Relaxed crystal structures

CrWF6 (R32), relaxed in r2SCAN+U:
{"group": "R32", "cell": {"a": 5.01, "c": 28.491}, "sites": [["Cr", "6c", 0, 0, 0.3713], ["W", "6c", 0, 0, 0.1213], ["F", "9d", 0.6291, 0, 0], ["F", "9e", 0.6433, 0, 0.5], ["F", "18f", 0.0374, 0.3471, 0.0774]]}

LiCr2Re2F15 (P6322), relaxed in r2SCAN+U:
{"group": "P6_322", "cell": {"a": 5.005, "c": 22.806}, "sites": [["Li", "2d", "1/3", "2/3", 0.75], ["Cr", "4f", "1/3", "2/3", 0.0478], ["Re", "4e", 0, 0, 0.1505], ["F", "6g", 0.6259, 0, 0], ["F", "12i", 0.0381, 0.3404, 0.0962], ["F", "12i", 0.9677, 0.6686, 0.1963]]}

LiCr2Re2F15 (C2/c), relaxed in r2SCAN+U:
{"group": "C2/c", "cell": {"a": 17.121, "b": 5.027, "c": 13.571, "beta": 121.82}, "sites": [["Li", "4a", 0, 0, 0], ["Re", "8f", 0.8981, 0.4987, 0.0959], ["Cr", "8f", 0.1976, 0.004, 0.2916], ["F", "8f", 0.9067, 0.187, 0.0235], ["F", "8f", 0.9861, 0.6806, 0.0767], ["F", "8f", 0.1033, 0.1265, 0.155], ["F", "8f", 0.887, 0.8182, 0.1768], ["F", "8f", 0.8083, 0.3101, 0.1243], ["F", "4e", 0, 0.365, 0.25], ["F", "8f", 0.7966, 0.6298, 0.9471], ["F", "8f", 0.7125, 0.1872, 0.2253]]}

CrWF6 (P21/m), relaxed in r2SCAN+U:
{"group": "P2_1/m", "cell": {"a": 5.547, "b": 7.439, "c": 5.137, "beta": 89.76}, "sites": [["W", "2b", 0.5, 0, 0], ["Cr", "2c", 0, 0, 0.5], ["F", "2e", 0.4663, 0.25, 0.1676], ["F", "2e", 0.9728, 0.25, 0.3958], ["F", "4f", 0.2915, 0.0566, 0.6771], ["F", "4f", 0.8195, 0.0552, 0.8068]]}

NaCr2W2OF11 (C2), relaxed in r2SCAN+U:
{"group": "C2", "cell": {"a": 9.183, "b": 5.361, "c": 9.879, "beta": 107.4}, "sites": [["Na", "2a", 0, 0.0002, 0], ["Cr", "4c", 0.3807, 0.0031, 0.1103], ["W", "4c", 0.1241, -0.0032, 0.366], ["O", "2a", 0, 0.586, 0], ["F", "4c", 0.2919, 0.7091, -0.0023], ["F", "4c", 0.2466, 0.9085, 0.2283], ["F", "4c", 0.9477, 0.7921, 0.2313], ["F", "4c", 0.0391, 0.2865, 0.2249], ["F", "2b", 0, 0.1051, 0.5], ["F", "4c", 0.3033, 0.1974, 0.4983]]}

ScCr2W2O3F9 (R32), relaxed in r2SCAN+U:
{"group": "R32", "cell": {"a": 5.212, "c": 28.703}, "sites": [["Sc", "3a", 0, 0, 0], ["Cr", "6c", 0, 0, 0.3672], ["W", "6c", 0, 0, 0.1219], ["O", "9d", 0.6224, 0, 0], ["F", "9e", 0.6205, 0, 0.5], ["F", "18f", 0.0546, 0.32, 0.0739]]}

InCr2W2O3F9 (R32), relaxed in r2SCAN+U:
{"group": "R32", "cell": {"a": 5.241, "c": 28.796}, "sites": [["In", "3a", 0, 0, 0], ["Cr", "6c", 0, 0, 0.3684], ["W", "6c", 0, 0, 0.1224], ["O", "9d", 0.6147, 0, 0], ["F", "9e", 0.618, 0, 0.5], ["F", "18f", 0.0611, 0.3281, 0.0758]]}

InCr2W2O3F9 (R32), relaxed in r2SCANh:
{"group": "R32", "cell": {"a": 5.219, "c": 28.848}, "sites": [["In", "3a", 0, 0, 0], ["Cr", "6c", 0, 0, 0.3683], ["W", "6c", 0, 0, 0.1222], ["O", "9d", 0.614, 0, 0], ["F", "9e", 0.6046, 0, 0.5], ["F", "18f", 0.0658, 0.3261, 0.0756]]}
